Relaxed crystal structures

SiAs4Te7 (P-3m1), relaxed in r2SCAN+rVV10:
{"group": "P-3m1", "cell": {"a": 4.054, "c": 23.081}, "sites": [["Si", "1a", 0, 0, 0], ["As", "2d", "1/3", "2/3", 0.1527], ["As", "2d", "1/3", "2/3", 0.4203], ["Te", "1b", 0, 0, 0.5], ["Te", "2c", 0, 0, 0.2212], ["Te", "2d", "1/3", "2/3", 0.6486], ["Te", "2d", "1/3", "2/3", 0.9291]]}
